Relaxed point defects in GaO2Zn2N (P63mc)

Each is one defect in a periodic cell, named by the atoms that it adds and removes. Nearby atoms may have rearranged, and its site needn't be the most stable one. Unless it was free, the lattice is the bulk crystal's, which may come from another functional.

Ga in place of one O atom (Ga19N18O35Zn36, charge -2, atomic moments summing to 0.7 μB), loosely relaxed in r2SCAN:
108
Lattice="9.6175 0 0 4.8087 8.329 0 0 0 15.6912" pbc="T T T"
Ga 6.427 1.84 0
Ga 4.813 4.63 0.037
Ga 12.822 7.422 -0.001
O 3.243 1.835 1.936
O 6.312 1.831 1.936
O 7.976 4.712 1.912
O 11.226 4.66 1.929
O 6.476 7.316 1.913
O 12.753 7.312 1.93
O 9.623 7.405 1.943
O 4.807 4.625 1.974
Ga 9.545 1.784 2.202
Zn 3.178 3.686 2.638
Zn 6.457 3.684 2.634
Zn 4.817 6.53 2.633
Zn 4.77 0.907 2.681
Zn 11.183 6.442 2.68
Zn 8.037 6.48 2.69
Zn 1.811 0.753 2.84
Zn 9.578 3.934 2.82
Zn 7.668 0.713 2.886
O 4.819 0.924 4.615
O 3.223 3.711 4.592
O 6.406 3.708 4.594
O 4.812 6.47 4.594
O 8.031 6.488 4.624
O 11.223 6.489 4.615
O 1.725 0.878 4.795
O 7.903 0.864 4.812
O 9.635 3.829 4.783
Zn 9.623 1.854 5.174
Zn 4.817 4.633 5.321
Zn 3.264 1.898 5.384
Zn 6.366 1.904 5.394
Zn 7.97 4.646 5.369
Zn 11.285 4.653 5.378
Zn 12.846 7.339 5.391
Zn 6.405 7.353 5.371
Zn 9.627 7.41 5.356
N 9.62 1.851 7.273
N 4.811 4.627 7.331
N 3.222 1.863 7.377
N 6.4 1.861 7.383
N 8.002 4.635 7.369
N 11.239 4.634 7.373
N 6.412 7.388 7.371
N 9.621 7.405 7.354
N 12.827 7.388 7.381
Ga 1.598 0.93 7.805
Ga 8.025 0.931 7.809
Ga 9.62 3.694 7.805
Ga 4.81 0.923 7.879
Ga 3.217 3.709 7.878
Ga 6.406 3.709 7.875
Ga 4.812 6.468 7.874
Ga 8.019 6.481 7.871
Ga 11.219 6.479 7.877
O 1.61 0.933 9.76
O 4.815 0.919 9.807
O 8.02 0.93 9.764
O 3.229 3.716 9.807
O 6.403 3.715 9.805
O 9.626 3.706 9.76
O 4.815 6.465 9.804
O 8.033 6.49 9.801
O 11.217 6.489 9.806
Zn 3.21 1.857 10.481
Zn 6.422 1.857 10.483
Zn 9.625 1.856 10.455
Zn 8.024 4.63 10.472
Zn 11.227 4.629 10.479
Zn 6.418 7.413 10.472
Zn 9.625 7.409 10.526
Zn 12.832 7.411 10.48
Zn 4.816 4.633 10.55
O 3.229 1.87 12.405
O 6.399 1.869 12.406
O 9.62 1.851 12.378
O 7.997 4.634 12.394
O 11.25 4.635 12.402
O 6.41 7.384 12.394
O 9.627 7.409 12.443
O 12.833 7.383 12.404
O 4.814 4.629 12.468
Zn 1.621 0.917 13.088
Zn 8.003 0.918 13.096
Zn 9.62 3.72 13.086
Zn 4.812 0.933 13.179
Zn 3.207 3.701 13.195
Zn 6.422 3.702 13.193
Zn 4.815 6.486 13.192
Zn 8.014 6.476 13.163
Zn 11.23 6.475 13.175
N 1.633 0.914 15.046
N 9.623 3.734 15.042
N 7.988 0.91 15.058
N 8.023 6.483 15.14
N 4.811 0.927 15.164
N 3.208 3.701 15.187
N 6.416 3.702 15.184
N 4.812 6.482 15.182
N 11.224 6.478 15.158
Ga 9.625 1.857 15.598
Ga 3.193 1.838 15.687
Ga 8.038 4.627 15.682
Ga 11.204 4.622 15.683
Ga 6.424 7.423 15.685
Ga 9.62 7.403 15.678

Ga in place of one N atom (Ga19N17O36Zn36, charge +2), loosely relaxed in r2SCAN:
108
Lattice="9.6175 0 0 4.8087 8.329 0 0 0 15.6912" pbc="T T T"
Ga 3.185 1.863 0.034
Ga 6.374 1.876 0.004
Ga 4.801 4.634 0.02
Ga 6.388 7.424 0.033
Ga 9.608 7.417 0.019
Ga 9.593 1.874 0.059
O 7.889 4.716 1.903
O 11.31 4.693 1.895
O 12.822 7.356 1.941
O 3.144 1.851 2.009
O 6.331 1.884 1.952
O 4.793 4.626 1.963
O 9.606 7.41 1.969
O 6.368 7.461 2.003
O 9.55 1.921 2.123
Zn 9.602 3.972 2.343
Zn 7.847 0.839 2.519
Zn 1.576 0.937 2.71
Zn 4.76 0.927 2.679
Zn 3.206 3.711 2.675
Zn 6.38 3.717 2.676
Zn 4.801 6.457 2.676
Zn 7.98 6.531 2.675
Zn 11.203 6.496 2.683
Zn 9.263 2.239 4.286
O 9.591 4.097 4.311
O 7.936 0.898 4.514
O 4.764 0.948 4.627
O 3.197 3.69 4.617
O 6.436 3.688 4.614
O 4.825 6.459 4.619
O 11.237 6.54 4.613
O 7.973 6.602 4.609
O 1.373 1.047 4.853
Zn 4.816 4.606 5.35
Zn 7.981 4.738 5.299
Zn 11.228 4.675 5.291
Zn 12.855 7.395 5.327
Zn 6.385 1.844 5.35
Zn 3.215 1.876 5.379
Zn 6.377 7.383 5.416
Zn 9.622 7.416 5.351
Ga 10.026 1.819 6.49
N 6.5 1.794 7.35
N 4.834 4.527 7.347
N 7.999 4.642 7.29
N 11.311 4.651 7.303
N 12.894 7.311 7.323
N 3.182 1.786 7.39
N 6.471 7.245 7.397
N 9.662 7.372 7.354
Ga 9.64 3.889 7.753
Ga 4.85 0.876 7.891
Ga 3.227 3.654 7.904
Ga 6.456 3.658 7.873
Ga 4.856 6.362 7.903
Ga 8.085 6.432 7.92
Ga 11.264 6.47 7.886
Ga 8 0.748 7.965
Ga 1.715 0.661 8.106
O 9.655 3.613 9.67
O 4.858 0.902 9.808
O 8.073 0.873 9.842
O 3.222 3.653 9.824
O 6.463 3.658 9.801
O 4.845 6.422 9.826
O 8.077 6.418 9.842
O 11.268 6.439 9.813
O 1.676 0.831 9.962
Zn 6.456 1.821 10.55
Zn 4.845 4.564 10.526
Zn 8.082 4.552 10.527
Zn 11.227 4.573 10.522
Zn 9.669 7.38 10.535
Zn 3.286 1.826 10.589
Zn 9.673 1.824 10.566
Zn 6.458 7.269 10.613
Zn 12.876 7.331 10.582
O 4.805 4.614 12.446
O 11.204 4.609 12.448
O 3.203 1.837 12.5
O 6.416 1.831 12.469
O 9.613 1.859 12.485
O 8.031 4.615 12.452
O 6.405 7.391 12.517
O 9.615 7.405 12.453
O 12.833 7.402 12.492
Zn 1.593 0.919 13.225
Zn 4.806 0.911 13.212
Zn 8.017 0.923 13.223
Zn 3.207 3.693 13.192
Zn 6.407 3.693 13.17
Zn 9.615 3.696 13.235
Zn 4.808 6.447 13.213
Zn 8.025 6.475 13.198
Zn 11.21 6.473 13.169
N 4.783 0.938 15.207
N 8 0.947 15.242
N 1.568 0.952 15.24
N 3.21 3.703 15.183
N 6.391 3.712 15.16
N 4.802 6.484 15.204
N 7.996 6.519 15.191
N 11.206 6.505 15.159
N 9.602 3.732 15.257
Ga 7.959 4.672 15.658
Ga 11.251 4.663 15.654
Ga 12.814 7.399 15.688

Ga in place of one N atom (Ga19N17O36Zn36, charge +4), loosely relaxed in r2SCAN:
108
Lattice="9.6175 0 0 4.8087 8.329 0 0 0 15.6912" pbc="T T T"
Ga 4.802 4.623 0.017
Ga 7.974 4.634 0.003
Ga 6.4 7.361 0.001
Ga 9.609 7.396 0.019
O 6.291 1.9 1.915
O 12.808 7.27 1.915
O 3.204 1.881 1.982
O 4.807 4.623 1.961
O 7.97 4.634 1.989
O 11.247 4.604 1.981
O 6.399 7.353 1.987
O 9.607 7.394 1.975
O 9.547 1.805 2.068
Zn 1.661 0.874 2.346
Zn 7.687 0.733 2.409
Zn 9.606 3.769 2.356
Zn 4.761 0.903 2.669
Zn 3.239 3.719 2.679
Zn 6.376 3.707 2.678
Zn 4.798 6.44 2.677
Zn 11.18 6.442 2.669
Zn 8.017 6.475 2.687
Zn 9.379 1.703 4.035
O 7.791 0.793 4.419
O 4.764 0.904 4.61
O 3.234 3.718 4.626
O 6.438 3.702 4.618
O 11.18 6.446 4.609
O 4.824 6.498 4.618
O 8.003 6.468 4.635
O 1.419 1.069 4.917
O 9.651 3.464 4.914
Zn 3.284 1.897 5.324
Zn 6.372 1.855 5.292
Zn 11.298 4.669 5.326
Zn 9.608 7.396 5.347
Zn 12.808 7.362 5.293
Zn 4.849 4.649 5.355
Zn 8.002 4.628 5.359
Zn 6.41 7.389 5.358
Ga 10.169 2.166 6.294
N 3.232 1.887 7.34
N 6.436 1.891 7.295
N 11.264 4.628 7.341
N 9.642 7.415 7.346
N 12.872 7.401 7.295
N 4.835 4.64 7.353
N 8.024 4.651 7.361
N 6.439 7.395 7.361
Ga 7.862 0.835 7.906
Ga 4.859 0.923 7.881
Ga 3.261 3.732 7.932
Ga 6.425 3.728 7.907
Ga 4.84 6.473 7.908
Ga 8.048 6.495 7.906
Ga 11.246 6.519 7.879
Ga 1.894 0.767 8.062
Ga 9.628 4.03 8.064
O 4.836 0.949 9.79
O 8.074 0.957 9.76
O 3.226 3.711 9.829
O 6.449 3.71 9.815
O 4.837 6.503 9.815
O 8.041 6.491 9.819
O 11.256 6.486 9.788
O 1.628 0.944 9.868
O 9.647 3.709 9.87
Zn 6.437 1.87 10.55
Zn 4.843 4.645 10.537
Zn 9.653 7.422 10.537
Zn 12.853 7.412 10.549
Zn 3.274 1.887 10.604
Zn 9.636 1.857 10.623
Zn 8.005 4.66 10.603
Zn 11.287 4.666 10.602
Zn 6.437 7.377 10.603
O 4.81 4.623 12.448
O 9.618 7.4 12.446
O 3.195 1.844 12.503
O 6.411 1.843 12.458
O 9.613 1.845 12.527
O 8.025 4.623 12.503
O 11.213 4.617 12.501
O 6.416 7.409 12.504
O 12.82 7.4 12.458
Zn 1.606 0.916 13.248
Zn 4.807 0.905 13.197
Zn 7.99 0.906 13.209
Zn 3.22 3.707 13.205
Zn 6.4 3.701 13.193
Zn 9.616 3.704 13.248
Zn 4.805 6.461 13.193
Zn 8.031 6.484 13.21
Zn 11.207 6.481 13.197
N 4.785 0.909 15.186
N 7.979 0.903 15.228
N 3.205 3.699 15.198
N 6.397 3.705 15.181
N 4.805 6.463 15.181
N 8.011 6.474 15.205
N 11.196 6.461 15.187
N 1.587 0.915 15.28
N 9.601 3.688 15.278
Ga 9.575 1.823 15.661
Ga 3.215 1.862 15.689
Ga 6.363 1.864 15.657
Ga 11.235 4.624 15.689
Ga 12.811 7.353 15.657

Ga in place of one N atom (Ga19N17O36Zn36, charge -2), loosely relaxed in r2SCAN:
108
Lattice="9.6175 0 0 4.8087 8.329 0 0 0 15.6912" pbc="T T T"
Ga 3.22 1.86 0.002
Ga 9.618 1.854 0.002
Ga 11.238 4.636 0.001
Ga 9.618 7.405 0.047
Ga 4.811 4.63 0.057
O 9.606 1.842 1.945
O 3.245 1.875 1.923
O 6.352 1.88 1.916
O 11.264 4.644 1.921
O 7.959 4.653 1.917
O 6.408 7.342 1.918
O 12.82 7.334 1.916
O 4.804 4.623 1.982
O 9.615 7.399 1.981
Zn 1.66 0.881 2.516
Zn 7.932 0.876 2.494
Zn 9.609 3.772 2.509
Zn 4.799 0.925 2.736
Zn 3.2 3.695 2.724
Zn 6.409 3.699 2.719
Zn 4.807 6.475 2.718
Zn 8.006 6.471 2.741
Zn 11.218 6.465 2.736
O 7.857 0.836 4.387
O 1.707 0.861 4.411
O 9.611 3.83 4.404
O 3.199 3.697 4.644
O 6.416 3.691 4.638
O 4.803 6.489 4.636
O 11.212 6.462 4.65
O 4.792 0.924 4.65
Zn 9.575 1.833 4.732
O 7.998 6.469 4.657
Zn 3.145 1.829 5.396
Zn 6.447 1.824 5.389
Zn 4.813 4.632 5.379
Zn 8.061 4.588 5.398
Zn 11.169 4.584 5.394
Zn 9.61 7.398 5.389
Zn 12.817 7.449 5.387
Zn 6.4 7.465 5.398
Ga 9.605 1.84 6.943
N 6.314 1.848 7.384
N 3.289 1.86 7.388
N 4.824 4.638 7.378
N 7.995 4.675 7.39
N 11.266 4.692 7.387
N 12.772 7.326 7.381
N 6.444 7.363 7.39
N 9.612 7.399 7.401
Ga 4.8 0.911 7.918
Ga 7.879 0.851 7.916
Ga 3.213 3.707 7.868
Ga 6.429 3.693 7.869
Ga 4.809 6.502 7.867
Ga 8.012 6.477 7.906
Ga 11.206 6.477 7.916
Ga 1.724 0.895 7.967
Ga 9.648 3.818 7.965
O 3.218 3.711 9.84
O 6.422 3.704 9.837
O 4.814 6.491 9.836
O 1.685 0.905 9.938
O 4.818 0.927 9.873
O 7.972 0.903 9.9
O 9.638 3.783 9.935
O 8.024 6.485 9.868
O 11.224 6.487 9.871
Zn 9.628 1.857 10.429
Zn 6.411 1.87 10.548
Zn 4.823 4.639 10.49
Zn 9.622 7.407 10.534
Zn 12.836 7.396 10.548
Zn 3.249 1.886 10.573
Zn 7.998 4.642 10.551
Zn 11.268 4.648 10.572
Zn 6.416 7.385 10.552
O 9.617 1.85 12.428
O 4.813 4.63 12.436
O 3.218 1.863 12.511
O 6.407 1.858 12.492
O 8.007 4.63 12.496
O 11.237 4.631 12.51
O 6.411 7.395 12.496
O 9.619 7.405 12.472
O 12.827 7.396 12.492
Zn 1.592 0.932 13.17
Zn 4.813 0.914 13.198
Zn 8.026 0.932 13.175
Zn 3.232 3.717 13.201
Zn 6.396 3.711 13.192
Zn 9.618 3.688 13.169
Zn 4.809 6.46 13.192
Zn 8.025 6.484 13.195
Zn 11.212 6.487 13.197
N 1.606 0.925 15.188
N 4.81 0.917 15.185
N 8.013 0.923 15.192
N 3.22 3.709 15.186
N 6.401 3.709 15.179
N 9.62 3.709 15.188
N 4.812 6.468 15.18
N 8.027 6.484 15.183
N 11.211 6.484 15.184
Ga 6.397 1.861 15.688
Ga 8.001 4.636 15.688
Ga 6.415 7.387 15.689
Ga 12.824 7.383 15.688

Ga in place of one N atom (Ga19N17O36Zn36, charge +3, atomic moments summing to 0.7 μB), loosely relaxed in r2SCAN:
108
Lattice="9.6175 0 0 4.8087 8.329 0 0 0 15.6912" pbc="T T T"
Ga 9.593 1.844 0.032
Ga 3.198 1.859 0.014
Ga 4.803 4.626 0.023
Ga 7.985 4.634 0.009
Ga 11.228 4.624 0.009
Ga 6.402 7.387 0.014
Ga 9.608 7.4 0.022
O 6.307 1.899 1.916
O 12.817 7.286 1.913
O 3.201 1.869 1.98
O 4.81 4.624 1.969
O 7.971 4.644 1.97
O 11.252 4.624 1.967
O 6.398 7.387 1.982
O 9.61 7.396 1.977
O 9.553 1.828 2.092
Zn 7.762 0.775 2.39
Zn 9.613 3.828 2.524
Zn 1.667 0.887 2.558
Zn 4.779 0.91 2.657
Zn 3.229 3.714 2.667
Zn 6.389 3.707 2.675
Zn 4.806 6.451 2.672
Zn 8.005 6.484 2.673
Zn 11.198 6.463 2.663
Zn 9.313 1.761 4.138
O 7.773 0.779 4.417
O 4.794 0.899 4.603
O 3.238 3.716 4.623
O 6.439 3.684 4.619
O 9.643 3.653 4.591
O 4.817 6.492 4.616
O 7.999 6.483 4.623
O 11.196 6.476 4.605
O 1.502 1.02 4.671
Zn 6.39 1.843 5.339
Zn 3.342 1.89 5.321
Zn 8.011 4.636 5.337
Zn 11.308 4.712 5.323
Zn 6.404 7.397 5.349
Zn 9.607 7.392 5.348
Zn 12.818 7.377 5.33
Zn 4.861 4.648 5.351
Ga 10.493 2.329 6.165
N 6.448 1.849 7.332
N 3.175 1.852 7.349
N 4.829 4.611 7.349
N 8.018 4.627 7.338
N 6.422 7.367 7.346
N 9.626 7.404 7.346
N 12.857 7.395 7.32
N 11.266 4.654 7.353
Ga 4.84 0.908 7.886
Ga 7.991 0.869 7.94
Ga 3.248 3.715 7.931
Ga 6.423 3.695 7.895
Ga 4.818 6.452 7.897
Ga 8.035 6.478 7.891
Ga 11.239 6.531 7.899
Ga 9.62 3.947 8.011
Ga 1.725 0.768 8.062
O 4.813 0.933 9.797
O 8.03 0.921 9.838
O 3.211 3.692 9.83
O 6.438 3.691 9.812
O 9.639 3.689 9.844
O 4.82 6.475 9.814
O 8.025 6.463 9.809
O 11.238 6.475 9.812
O 1.62 0.911 9.902
Zn 4.833 4.62 10.535
Zn 9.628 7.406 10.535
Zn 9.614 1.839 10.61
Zn 3.251 1.863 10.599
Zn 6.415 1.851 10.562
Zn 8.004 4.632 10.589
Zn 11.263 4.646 10.594
Zn 6.424 7.345 10.597
Zn 12.845 7.387 10.576
O 4.801 4.616 12.448
O 9.606 7.397 12.448
O 3.191 1.842 12.501
O 6.404 1.839 12.477
O 9.607 1.845 12.517
O 8.019 4.619 12.493
O 11.207 4.615 12.496
O 6.408 7.401 12.5
O 12.817 7.398 12.488
Zn 1.594 0.916 13.243
Zn 4.798 0.903 13.203
Zn 7.998 0.915 13.228
Zn 3.209 3.699 13.21
Zn 6.398 3.7 13.197
Zn 9.611 3.695 13.245
Zn 4.806 6.454 13.201
Zn 8.017 6.475 13.214
Zn 11.198 6.478 13.2
N 4.781 0.915 15.192
N 7.992 0.913 15.248
N 3.205 3.701 15.201
N 6.398 3.707 15.183
N 4.81 6.466 15.187
N 8.009 6.48 15.206
N 11.196 6.466 15.187
N 1.581 0.925 15.256
N 9.604 3.695 15.257
Ga 6.366 1.865 15.66
Ga 12.814 7.357 15.659

Ga in place of one N atom (Ga19N17O36Zn36, charge +1, atomic moments summing to 0.7 μB), loosely relaxed in r2SCAN:
108
Lattice="9.6175 0 0 4.8087 8.329 0 0 0 15.6912" pbc="T T T"
Ga 3.191 1.857 0.035
Ga 4.808 4.632 0.03
Ga 6.4 7.421 0.035
Ga 9.615 7.413 0.027
Ga 9.608 1.867 0.058
O 6.312 1.902 1.915
O 7.907 4.699 1.903
O 11.295 4.68 1.901
O 12.818 7.333 1.911
O 3.157 1.852 1.991
O 4.798 4.631 1.968
O 6.381 7.445 1.99
O 9.608 7.408 1.973
O 9.562 1.897 2.092
Zn 7.849 0.846 2.433
Zn 9.603 3.914 2.392
Zn 1.597 0.925 2.731
Zn 4.769 0.931 2.688
Zn 3.205 3.708 2.682
Zn 6.387 3.715 2.688
Zn 4.8 6.471 2.685
Zn 7.985 6.51 2.691
Zn 11.208 6.488 2.695
O 9.596 4.027 4.329
O 7.808 0.843 4.376
Zn 9.26 2.127 4.405
O 4.746 0.937 4.628
O 3.211 3.697 4.621
O 6.437 3.691 4.625
O 4.821 6.479 4.625
O 11.222 6.509 4.621
O 7.972 6.557 4.626
O 1.453 1.021 4.749
Zn 6.382 1.832 5.345
Zn 11.219 4.644 5.305
Zn 8.019 4.687 5.344
Zn 12.836 7.431 5.313
Zn 3.179 1.865 5.38
Zn 4.823 4.622 5.354
Zn 6.387 7.43 5.41
Zn 9.616 7.408 5.353
Ga 9.759 1.795 6.64
N 8.031 4.64 7.343
N 11.318 4.652 7.318
N 12.863 7.289 7.324
N 3.232 1.796 7.387
N 6.468 1.803 7.356
N 4.853 4.558 7.357
N 6.466 7.31 7.405
N 9.655 7.376 7.368
Ga 9.684 3.846 7.82
Ga 7.953 0.732 7.922
Ga 4.844 0.887 7.893
Ga 3.244 3.658 7.884
Ga 6.467 3.667 7.877
Ga 4.858 6.401 7.891
Ga 8.062 6.449 7.916
Ga 11.252 6.454 7.88
Ga 1.704 0.772 8.066
O 4.865 0.905 9.822
O 8.068 0.878 9.812
O 3.234 3.665 9.82
O 6.465 3.668 9.814
O 9.664 3.665 9.752
O 4.844 6.438 9.828
O 8.068 6.44 9.847
O 11.263 6.455 9.819
O 1.691 0.855 9.95
Zn 6.467 1.829 10.538
Zn 9.676 1.831 10.526
Zn 4.848 4.581 10.522
Zn 8.073 4.581 10.533
Zn 11.257 4.597 10.53
Zn 9.663 7.385 10.537
Zn 3.292 1.839 10.585
Zn 6.453 7.306 10.595
Zn 12.874 7.347 10.569
O 4.806 4.618 12.447
O 3.208 1.844 12.501
O 6.422 1.836 12.464
O 9.616 1.856 12.458
O 8.031 4.622 12.463
O 11.219 4.615 12.46
O 6.409 7.394 12.508
O 9.618 7.405 12.458
O 12.836 7.406 12.486
Zn 1.593 0.924 13.21
Zn 4.81 0.913 13.207
Zn 8.027 0.929 13.212
Zn 3.213 3.697 13.202
Zn 6.41 3.699 13.168
Zn 9.621 3.692 13.215
Zn 4.813 6.45 13.209
Zn 8.026 6.48 13.201
Zn 11.214 6.476 13.172
N 1.579 0.946 15.222
N 4.788 0.931 15.197
N 8.006 0.941 15.232
N 3.214 3.703 15.19
N 6.398 3.718 15.154
N 9.61 3.722 15.237
N 4.814 6.479 15.197
N 8.006 6.512 15.191
N 11.208 6.497 15.157
Ga 6.376 1.879 15.675
Ga 7.976 4.664 15.665
Ga 11.249 4.656 15.666
Ga 12.821 7.388 15.672

Ga in place of one N atom (Ga19N17O36Zn36, charge -1, atomic moments summing to 0.8 μB), loosely relaxed in r2SCAN:
108
Lattice="9.6175 0 0 4.8087 8.329 0 0 0 15.6912" pbc="T T T"
Ga 3.224 1.862 0.002
Ga 6.398 1.862 0.007
Ga 9.62 1.852 0.009
Ga 11.24 4.638 0.002
Ga 12.826 7.387 0.007
Ga 4.81 4.628 0.059
Ga 9.621 7.406 0.05
O 3.252 1.879 1.925
O 6.359 1.877 1.93
O 7.957 4.653 1.919
O 11.27 4.65 1.924
O 6.407 7.339 1.919
O 12.821 7.342 1.929
O 9.613 1.846 1.957
O 4.802 4.621 1.987
O 9.618 7.403 1.987
Zn 1.669 0.878 2.492
Zn 7.941 0.881 2.504
Zn 9.611 3.781 2.491
Zn 4.802 0.927 2.732
Zn 3.2 3.696 2.719
Zn 6.408 3.7 2.711
Zn 4.807 6.473 2.709
Zn 8.009 6.473 2.722
Zn 11.219 6.468 2.73
O 1.729 0.848 4.392
O 7.898 0.858 4.41
O 9.613 3.852 4.39
O 3.19 3.693 4.643
O 6.414 3.696 4.635
O 4.805 6.482 4.633
O 8.009 6.476 4.639
O 4.807 0.932 4.653
Zn 9.626 1.857 4.694
O 11.225 6.475 4.65
Zn 3.153 1.823 5.374
Zn 6.456 1.832 5.366
Zn 4.805 4.626 5.365
Zn 8.057 4.602 5.371
Zn 11.168 4.598 5.375
Zn 9.613 7.401 5.369
Zn 6.408 7.453 5.369
Zn 12.829 7.452 5.367
Ga 9.629 1.863 6.911
N 3.237 1.835 7.382
N 6.369 1.849 7.376
N 4.791 4.613 7.369
N 7.958 4.7 7.365
N 11.229 4.672 7.38
N 6.444 7.315 7.365
N 9.622 7.408 7.385
N 12.799 7.359 7.374
Ga 4.805 0.92 7.898
Ga 3.182 3.691 7.873
Ga 6.412 3.708 7.87
Ga 4.811 6.471 7.869
Ga 8.025 6.484 7.906
Ga 11.213 6.479 7.899
Ga 1.692 0.798 7.977
Ga 7.892 0.842 8.015
Ga 9.566 3.845 7.97
O 4.824 0.938 9.849
O 3.202 3.703 9.833
O 6.42 3.709 9.831
O 4.816 6.483 9.831
O 1.669 0.888 9.927
O 7.971 0.902 9.942
O 9.619 3.784 9.927
O 8.029 6.491 9.861
O 11.235 6.493 9.852
Zn 9.638 1.868 10.458
Zn 4.81 4.629 10.498
Zn 9.631 7.416 10.53
Zn 3.238 1.872 10.565
Zn 6.396 1.887 10.578
Zn 7.988 4.653 10.575
Zn 11.252 4.653 10.565
Zn 6.415 7.369 10.578
Zn 12.845 7.375 10.581
O 9.621 1.853 12.437
O 4.808 4.626 12.436
O 3.215 1.857 12.499
O 6.409 1.858 12.507
O 8.005 4.631 12.507
O 11.231 4.632 12.5
O 6.41 7.393 12.509
O 9.623 7.407 12.464
O 12.829 7.397 12.509
Zn 1.594 0.932 13.186
Zn 4.81 0.912 13.205
Zn 8.029 0.934 13.191
Zn 3.223 3.711 13.2
Zn 6.39 3.714 13.205
Zn 9.619 3.691 13.186
Zn 4.809 6.451 13.205
Zn 8.032 6.488 13.203
Zn 11.209 6.485 13.205
N 1.61 0.926 15.199
N 4.813 0.917 15.19
N 8.014 0.925 15.203
N 3.219 3.71 15.185
N 6.402 3.71 15.188
N 9.621 3.708 15.199
N 4.811 6.466 15.189
N 8.028 6.486 15.188
N 11.214 6.486 15.19
Ga 8.001 4.638 15.689
Ga 6.414 7.387 15.69

Ga in place of one Zn atom (Ga19N18O36Zn35, charge +1), loosely relaxed in r2SCAN:
108
Lattice="9.6175 0 0 4.8087 8.329 0 0 0 15.6912" pbc="T T T"
Ga 9.618 1.85 0.005
Ga 3.207 1.85 0.01
Ga 6.413 1.85 0.01
Ga 4.81 4.626 0.008
Ga 8.015 4.626 0.01
Ga 11.222 4.626 0.01
Ga 6.412 7.401 0.01
Ga 9.619 7.403 0.007
Ga 12.825 7.402 0.01
O 3.201 1.845 1.964
O 6.413 1.845 1.964
O 9.615 1.847 1.965
O 4.806 4.622 1.955
O 8.016 4.62 1.964
O 11.215 4.621 1.964
O 6.409 7.403 1.964
O 9.615 7.399 1.954
O 12.822 7.402 1.964
Zn 1.602 0.92 2.631
Zn 4.806 0.917 2.647
Zn 8.009 0.919 2.632
Zn 9.615 3.7 2.636
Zn 8.014 6.475 2.645
Zn 11.215 6.475 2.647
Zn 3.207 3.699 2.652
Zn 6.404 3.7 2.651
Zn 4.806 6.467 2.652
O 4.811 0.92 4.591
O 1.52 0.973 4.62
O 8.099 0.971 4.62
O 9.62 3.602 4.622
O 3.202 3.695 4.593
O 6.42 3.697 4.593
O 4.813 6.483 4.594
O 8.02 6.477 4.59
O 11.221 6.477 4.591
Ga 9.618 1.849 5.31
Zn 3.232 1.86 5.339
Zn 6.391 1.861 5.339
Zn 4.811 4.626 5.332
Zn 7.996 4.642 5.339
Zn 11.245 4.64 5.34
Zn 6.419 7.379 5.337
Zn 9.622 7.402 5.343
Zn 12.826 7.378 5.338
N 9.617 1.847 7.234
N 3.203 1.849 7.327
N 6.409 1.848 7.327
N 4.807 4.622 7.328
N 8.011 4.624 7.326
N 11.217 4.622 7.327
N 6.408 7.398 7.326
N 9.617 7.4 7.334
N 12.821 7.4 7.326
Ga 1.615 0.913 7.855
Ga 4.806 0.92 7.866
Ga 7.999 0.915 7.854
Ga 3.206 3.701 7.867
Ga 6.408 3.7 7.866
Ga 9.614 3.714 7.856
Ga 4.805 6.471 7.864
Ga 8.016 6.477 7.867
Ga 11.218 6.475 7.867
O 1.595 0.932 9.776
O 4.812 0.927 9.797
O 8.029 0.932 9.775
O 3.208 3.701 9.797
O 6.417 3.702 9.797
O 9.621 3.689 9.777
O 4.813 6.48 9.795
O 8.017 6.478 9.798
O 11.225 6.478 9.798
Zn 3.208 1.851 10.517
Zn 6.419 1.851 10.516
Zn 9.622 1.852 10.527
Zn 4.814 4.629 10.52
Zn 8.021 4.627 10.517
Zn 11.223 4.626 10.517
Zn 6.415 7.407 10.517
Zn 9.623 7.405 10.521
Zn 12.829 7.407 10.515
O 3.202 1.846 12.446
O 6.413 1.846 12.446
O 8.015 4.622 12.447
O 11.217 4.622 12.446
O 6.41 7.403 12.446
O 12.822 7.403 12.445
O 9.616 1.847 12.45
O 4.807 4.624 12.451
O 9.616 7.4 12.451
Zn 1.602 0.92 13.189
Zn 4.806 0.923 13.184
Zn 8.011 0.92 13.189
Zn 3.202 3.697 13.185
Zn 6.411 3.696 13.185
Zn 9.615 3.698 13.189
Zn 4.806 6.475 13.185
Zn 8.011 6.473 13.185
Zn 11.219 6.473 13.184
N 1.605 0.924 15.191
N 4.81 0.926 15.187
N 8.016 0.925 15.19
N 3.207 3.701 15.188
N 6.414 3.701 15.188
N 9.619 3.701 15.191
N 4.81 6.478 15.187
N 8.016 6.477 15.187
N 11.223 6.477 15.187
